Relaxed structures: K3RbBeP2

In K3RbBeP2, every P atom was replaced by As or Sb. Each began in the structure of K3RbBeP2, and the atoms and the lattice relaxed within its symmetry.

K3RbBeP2 (R3m), relaxed in r2SCAN+D3(BJ):
{"group": "R3m", "cell": {"a": 5.608, "c": 24.894}, "sites": [["Be", "3a", 0, 0, 0.0018], ["K", "3a", 0, 0, 0.2091], ["K", "3a", 0, 0, 0.6215], ["K", "3a", 0, 0, 0.7917], ["P", "3a", 0, 0, 0.0813], ["P", "3a", 0, 0, 0.9221], ["Rb", "3a", 0, 0, 0.3724]]}

K3RbBeAs2 (R3m), relaxed in PBEsol:
{"group": "R3m", "cell": {"a": 5.703, "c": 25.642}, "sites": [["As", "3a", 0, 0, 0.0825], ["As", "3a", 0, 0, 0.9206], ["Be", "3a", 0, 0, 0.0017], ["K", "3a", 0, 0, 0.209], ["K", "3a", 0, 0, 0.6216], ["K", "3a", 0, 0, 0.7916], ["Rb", "3a", 0, 0, 0.3729]]}

K3RbBeAs2 (R3m), relaxed in r2SCAN+D3(BJ):
{"group": "R3m", "cell": {"a": 5.709, "c": 25.592}, "sites": [["As", "3a", 0, 0, 0.079], ["As", "3a", 0, 0, 0.9176], ["Be", "3a", 0, 0, 0.9982], ["K", "3a", 0, 0, 0.2083], ["K", "3a", 0, 0, 0.3777], ["K", "3a", 0, 0, 0.7909], ["Rb", "3a", 0, 0, 0.6283]]}

K3RbBeSb2 (R3m), relaxed in PBEsol:
{"group": "R3m", "cell": {"a": 5.952, "c": 27.587}, "sites": [["Be", "3a", 0, 0, 0.9981], ["K", "3a", 0, 0, 0.2084], ["K", "3a", 0, 0, 0.376], ["K", "3a", 0, 0, 0.7909], ["Rb", "3a", 0, 0, 0.6298], ["Sb", "3a", 0, 0, 0.0806], ["Sb", "3a", 0, 0, 0.916]]}

K3RbBeSb2 (R3m), relaxed in r2SCAN+D3(BJ):
{"group": "R3m", "cell": {"a": 5.965, "c": 27.603}, "sites": [["Be", "3a", 0, 0, 0.9981], ["K", "3a", 0, 0, 0.2081], ["K", "3a", 0, 0, 0.3749], ["K", "3a", 0, 0, 0.791], ["Rb", "3a", 0, 0, 0.6314], ["Sb", "3a", 0, 0, 0.0803], ["Sb", "3a", 0, 0, 0.9162]]}

K3RbBeAs2 (R3m), held on the lattice of K3RbBeP2, relaxed in r2SCAN:
{"group": "R3m", "cell": {"a": 5.663, "c": 25.087}, "sites": [["As", "3a", 0, 0, 0.0835], ["As", "3a", 0, 0, 0.9199], ["Be", "3a", 0, 0, 0.0018], ["K", "3a", 0, 0, 0.2101], ["K", "3a", 0, 0, 0.622], ["K", "3a", 0, 0, 0.791], ["Rb", "3a", 0, 0, 0.3718]]}

K3RbBeAs2 (R3m), held on the lattice of K3RbBeP2, relaxed in PBEsol:
{"group": "R3m", "cell": {"a": 5.595, "c": 24.92}, "sites": [["As", "3a", 0, 0, 0.084], ["As", "3a", 0, 0, 0.9191], ["Be", "3a", 0, 0, 0.0017], ["K", "3a", 0, 0, 0.2102], ["K", "3a", 0, 0, 0.622], ["K", "3a", 0, 0, 0.7907], ["Rb", "3a", 0, 0, 0.3723]]}

K3RbBeAs2 (R3m), held on the lattice of K3RbBeP2, relaxed in r2SCAN+D3(BJ):
{"group": "R3m", "cell": {"a": 5.609, "c": 24.894}, "sites": [["As", "3a", 0, 0, 0.0838], ["As", "3a", 0, 0, 0.9195], ["Be", "3a", 0, 0, 0.0018], ["K", "3a", 0, 0, 0.2104], ["K", "3a", 0, 0, 0.6226], ["K", "3a", 0, 0, 0.7908], ["Rb", "3a", 0, 0, 0.3711]]}
